Relaxed structures: P-4m2 InGaAs2(100) [zincblende (110)] on P42/mnm TiO2(110)

3 cells of InGaAs2(100) on 4 of TiO2(110), with [001] along [001]; the film is strained by +4.8% and −0.2% in the plane and −0.8% along its normal. The learned potential PET-MAD placed the film on the substrate, for up to three pairs of terminations. DFT then relaxed up to 6 Å on each side of the interface, with the rest of the substrate held and the rest of the film rigid, and the same atoms of each slab alone.

The strained slab of P-4m2 InGaAs2(100) [zincblende (110)] alone (36 As, 18 Ga and 18 In atoms), relaxed in r2SCAN+rVV10:
72
Lattice="5.9148 0 0 0 12.9754 0 0 0 36" pbc="T T F"
As 3.385 1.081 6.507
As 3.385 5.405 6.507
As 3.386 9.731 6.508
Ga 4.437 3.243 7.263
Ga 4.437 7.567 7.263
Ga 4.437 11.894 7.263
In 1.902 1.081 8.717
In 1.903 5.406 8.717
In 1.902 9.731 8.717
As 0.355 3.243 8.884
As 0.355 7.568 8.884
As 0.355 11.893 8.884
As 3.495 1.082 10.851
Ga 4.834 3.245 10.917
As 3.495 5.407 10.851
Ga 4.834 7.57 10.917
As 3.495 9.732 10.851
Ga 4.834 11.895 10.917
In 1.883 1.077 12.936
As 0.337 3.24 12.936
In 1.883 5.402 12.936
As 0.337 7.565 12.936
In 1.883 9.727 12.936
As 0.337 11.89 12.936
As 3.52 1.097 14.985
Ga 4.851 3.259 14.984
As 3.52 5.422 14.985
Ga 4.851 7.584 14.984
As 3.52 9.748 14.985
Ga 4.851 11.909 14.984
In 1.883 1.077 17.034
As 0.337 3.24 17.033
In 1.883 5.402 17.034
As 0.337 7.565 17.033
In 1.883 9.727 17.034
As 0.337 11.89 17.033
As 3.52 1.097 19.082
Ga 4.851 3.259 19.082
As 3.52 5.422 19.082
Ga 4.851 7.584 19.082
As 3.52 9.748 19.082
Ga 4.851 11.909 19.082
In 1.883 1.077 21.131
As 0.337 3.24 21.131
In 1.883 5.402 21.131
As 0.337 7.565 21.131
In 1.883 9.727 21.131
As 0.337 11.89 21.131
As 3.52 1.097 23.18
Ga 4.851 3.259 23.18
As 3.52 5.422 23.18
Ga 4.851 7.584 23.18
As 3.52 9.748 23.18
Ga 4.851 11.909 23.18
In 1.874 1.096 25.216
As 0.313 3.259 25.233
In 1.874 5.421 25.216
As 0.313 7.584 25.233
In 1.874 9.746 25.216
As 0.313 11.909 25.233
As 3.528 1.094 27.301
Ga 4.859 3.257 27.326
As 3.528 5.419 27.301
Ga 4.859 7.582 27.326
As 3.528 9.744 27.301
Ga 4.859 11.907 27.326
In 1.462 1.091 28.887
In 1.462 5.417 28.887
In 1.462 9.742 28.887
As 0.117 3.252 29.497
As 0.117 7.577 29.497
As 0.117 11.902 29.497

The interface (36 As, 18 Ga, 18 In, 96 O and 48 Ti atoms), relaxed in r2SCAN+rVV10:
216
Lattice="5.9148 0 0 0 12.9754 0 0 0 57.6" pbc="T T F"
O 0.01 6.484 7.144
O 2.968 6.484 7.144
O 0.01 12.972 7.144
O 2.968 12.972 7.144
Ti 1.497 0.003 8.206
Ti 4.454 0.003 8.206
Ti 1.497 6.491 8.206
Ti 4.454 6.491 8.206
O 1.484 2.026 8.272
O 4.441 2.026 8.272
O 1.485 4.46 8.278
O 4.442 4.46 8.278
O 1.484 8.514 8.272
O 4.441 8.514 8.272
O 1.485 10.948 8.278
O 4.442 10.948 8.278
Ti 0.004 3.245 8.599
Ti 2.961 3.245 8.599
Ti 0.004 9.732 8.599
Ti 2.961 9.732 8.599
O 0 0.003 9.682
O 2.958 0.003 9.682
O 0 6.491 9.682
O 2.958 6.491 9.682
O 0 3.242 10.396
O 2.957 3.242 10.396
O 0 9.73 10.396
O 2.957 9.73 10.396
Ti 0.012 -0.001 11.534
Ti 2.969 -0.001 11.534
Ti 0.012 6.487 11.534
Ti 2.969 6.487 11.534
O 1.478 1.298 11.643
O 4.436 1.298 11.643
O 1.478 5.187 11.643
O 4.435 5.187 11.643
O 1.478 7.786 11.643
O 4.436 7.786 11.643
O 1.478 11.675 11.643
O 4.435 11.675 11.643
Ti 1.478 3.243 11.755
Ti 4.436 3.243 11.755
Ti 1.478 9.731 11.755
Ti 4.436 9.731 11.755
O 0 3.244 12.931
O 2.957 3.244 12.931
O 0 9.732 12.931
O 2.957 9.732 12.931
O 0 0 13.635
O 2.957 0 13.635
O 0 6.488 13.635
O 2.957 6.488 13.635
Ti 1.479 0 14.905
Ti 4.436 0 14.905
O 1.479 1.974 14.905
O 4.436 1.974 14.905
Ti 0 3.244 14.905
Ti 2.957 3.244 14.905
O 1.479 4.514 14.905
O 4.436 4.514 14.905
Ti 1.479 6.488 14.905
Ti 4.436 6.488 14.905
O 1.479 8.462 14.905
O 4.436 8.462 14.905
Ti 0 9.732 14.905
Ti 2.957 9.732 14.905
O 1.479 11.001 14.905
O 4.436 11.001 14.905
O 0 0 16.174
O 2.957 0 16.174
O 0 6.488 16.174
O 2.957 6.488 16.174
O 0 3.244 16.878
O 2.957 3.244 16.878
O 0 9.732 16.878
O 2.957 9.732 16.878
Ti 0 0 18.148
Ti 2.957 0 18.148
O 1.479 1.27 18.148
O 4.436 1.27 18.148
Ti 1.479 3.244 18.148
Ti 4.436 3.244 18.148
O 1.479 5.218 18.148
O 4.436 5.218 18.148
Ti 0 6.488 18.148
Ti 2.957 6.488 18.148
O 1.479 7.758 18.148
O 4.436 7.758 18.148
Ti 1.479 9.732 18.148
Ti 4.436 9.732 18.148
O 1.479 11.705 18.148
O 4.436 11.705 18.148
O 0 3.244 19.418
O 2.957 3.244 19.418
O 0 9.732 19.418
O 2.957 9.732 19.418
O 0 0 20.122
O 2.957 0 20.122
O 0 6.488 20.122
O 2.957 6.488 20.122
Ti 1.471 0.009 21.329
Ti 4.442 0.009 21.328
Ti 1.471 6.485 21.33
Ti 4.442 6.485 21.328
O 4.434 1.949 21.386
O 1.475 1.951 21.404
Ti 2.958 3.248 21.418
Ti 5.904 3.245 21.378
O 1.476 4.535 21.405
O 4.435 4.537 21.386
O 1.484 8.457 21.43
O 4.439 8.459 21.43
Ti 2.962 9.733 21.366
Ti 5.913 9.735 21.443
O 1.484 11.005 21.431
O 4.44 11.003 21.43
O 2.962 6.536 22.675
O 5.911 6.518 22.721
O 2.962 12.926 22.675
O 5.911 12.944 22.721
O 2.977 3.243 23.339
O 5.868 3.243 23.32
O 0.028 9.731 23.5
O 2.965 9.731 23.487
Ti 2.959 0.007 24.459
Ti 5.9 0.009 24.548
Ti 1.417 3.243 24.515
Ti 2.958 6.479 24.459
Ti 5.9 6.478 24.548
Ti 1.498 9.731 24.639
O 1.503 1.246 24.668
O 1.503 5.24 24.667
O 4.4 1.233 24.761
Ti 4.407 3.243 24.796
O 4.4 5.253 24.76
O 1.491 7.717 24.947
O 4.433 7.724 24.884
Ti 4.339 9.731 24.928
O 1.491 11.744 24.946
O 4.433 11.737 24.884
O 0.017 3.244 25.791
O 2.892 3.243 25.891
O 2.943 9.73 26.03
O 0.007 9.73 26.146
As 0.427 1.019 27.544
As 0.427 5.469 27.543
In 1.877 3.244 27.759
As 0.588 9.731 27.854
In 1.933 7.494 27.952
In 1.932 11.969 27.954
As 3.803 3.243 29.592
Ga 5.178 1.094 29.673
Ga 5.178 5.393 29.672
As 3.799 7.541 29.721
As 3.799 11.922 29.722
Ga 4.933 9.731 29.763
In 2.195 3.243 31.68
In 2.095 7.547 31.748
As 0.573 9.73 31.711
In 2.095 11.914 31.749
As 0.589 1.111 31.756
As 0.588 5.375 31.756
Ga 5.097 1.083 33.777
As 3.766 3.247 33.777
Ga 5.097 5.408 33.777
As 3.766 7.572 33.777
Ga 5.097 9.733 33.777
As 3.766 11.897 33.777
As 0.583 1.065 35.826
In 2.128 3.226 35.826
As 0.583 5.39 35.826
In 2.128 7.551 35.826
As 0.583 9.715 35.826
In 2.128 11.876 35.826
Ga 5.097 1.083 37.875
As 3.766 3.247 37.875
Ga 5.097 5.408 37.875
As 3.766 7.572 37.875
Ga 5.097 9.733 37.875
As 3.766 11.897 37.875
As 0.583 1.065 39.923
In 2.128 3.226 39.924
As 0.583 5.39 39.923
In 2.128 7.551 39.924
As 0.583 9.715 39.923
In 2.128 11.876 39.924
Ga 5.097 1.083 41.972
As 3.766 3.247 41.972
Ga 5.097 5.408 41.972
As 3.766 7.572 41.972
Ga 5.097 9.733 41.972
As 3.766 11.897 41.972
As 0.583 1.065 44.021
In 2.128 3.226 44.022
As 0.583 5.39 44.021
In 2.128 7.551 44.022
As 0.583 9.715 44.021
In 2.128 11.876 44.022
Ga 5.084 1.071 46.045
Ga 5.084 5.396 46.045
Ga 5.084 9.721 46.045
As 3.738 3.233 46.101
As 3.738 7.558 46.101
As 3.738 11.883 46.101
As 0.6 1.067 48.08
As 0.6 5.392 48.08
As 0.6 9.717 48.08
In 2.15 3.23 48.243
In 2.15 7.555 48.243
In 2.15 11.88 48.243
Ga 4.701 1.067 49.717
Ga 4.701 5.392 49.717
Ga 4.701 9.717 49.717
As 3.63 3.227 50.455
As 3.63 7.552 50.455
As 3.63 11.877 50.455

The strained slab of P-4m2 InGaAs2(100) [zincblende (110)] alone (36 As, 18 Ga and 18 In atoms), relaxed in r2SCAN+rVV10:
72
Lattice="5.9148 0 0 0 12.9754 0 0 0 36" pbc="T T F"
As 0.388 1.076 6.518
As 0.388 5.401 6.518
As 0.388 9.726 6.518
In 1.73 3.238 7.122
In 1.729 7.564 7.122
In 1.73 11.889 7.122
Ga 5.133 1.077 8.68
As 3.799 3.24 8.696
Ga 5.133 5.403 8.68
As 3.799 7.565 8.696
Ga 5.133 9.727 8.68
As 3.799 11.89 8.696
As 0.581 1.077 10.771
In 2.143 3.24 10.776
As 0.581 5.402 10.771
In 2.143 7.565 10.776
As 0.581 9.728 10.771
In 2.143 11.89 10.776
Ga 5.117 1.079 12.82
As 3.786 3.243 12.82
Ga 5.117 5.404 12.82
As 3.786 7.568 12.82
Ga 5.117 9.73 12.82
As 3.786 11.893 12.82
As 0.603 1.061 14.868
In 2.148 3.223 14.869
As 0.603 5.386 14.868
In 2.148 7.548 14.869
As 0.603 9.711 14.868
In 2.148 11.873 14.869
Ga 5.117 1.079 16.917
As 3.786 3.243 16.918
Ga 5.117 5.404 16.917
As 3.786 7.568 16.918
Ga 5.117 9.73 16.917
As 3.786 11.893 16.918
As 0.603 1.061 18.966
In 2.148 3.223 18.967
As 0.603 5.386 18.966
In 2.148 7.548 18.967
As 0.603 9.711 18.966
In 2.148 11.873 18.967
Ga 5.117 1.079 21.015
As 3.786 3.243 21.015
Ga 5.117 5.404 21.015
As 3.786 7.568 21.015
Ga 5.117 9.73 21.015
As 3.786 11.893 21.015
As 0.603 1.061 23.064
In 2.148 3.223 23.064
As 0.603 5.386 23.064
In 2.148 7.548 23.064
As 0.603 9.711 23.064
In 2.148 11.873 23.064
Ga 5.103 1.067 25.088
As 3.758 3.23 25.144
Ga 5.103 5.393 25.088
As 3.758 7.555 25.144
Ga 5.103 9.718 25.088
As 3.758 11.88 25.144
As 0.62 1.063 27.122
As 0.62 5.388 27.122
As 0.62 9.714 27.122
In 2.17 3.226 27.286
In 2.17 7.551 27.286
In 2.17 11.877 27.286
Ga 4.721 1.063 28.76
Ga 4.721 5.388 28.76
Ga 4.721 9.713 28.76
As 3.65 3.223 29.498
As 3.65 7.548 29.498
As 3.65 11.873 29.498
